Relaxed surfaces of HfTa2Te6 (P-31m)

Miller indices refer to the conventional cell with roughly a = 6.5 Å, c = 6.7 Å. A slab's termination, or an adsorbate's site, needn't be the most stable one. Unless it was free, the lattice is the bulk crystal's, which may come from another functional.

A (0001) slab (2 Hf, 4 Ta and 12 Te atoms), relaxed in r2SCAN+rVV10:
18
Lattice="6.5479 0 0 -3.2739 5.6706 0 0 0 25.3979" pbc="T T F"
Te 4.321 0 7.491
Te 1.113 1.928 7.491
Te -2.161 3.742 7.491
Hf 0 0 9.269
Ta 3.274 1.89 9.29
Ta 0 3.78 9.29
Te 2.215 0 11.061
Te -1.108 1.918 11.061
Te 2.166 3.752 11.061
Te 4.333 0 14.336
Te 1.108 1.918 14.336
Te -2.166 3.752 14.336
Hf 0 0 16.129
Ta 3.274 1.89 16.108
Ta 0 3.78 16.108
Te 2.227 0 17.906
Te -1.113 1.928 17.906
Te 2.161 3.742 17.906
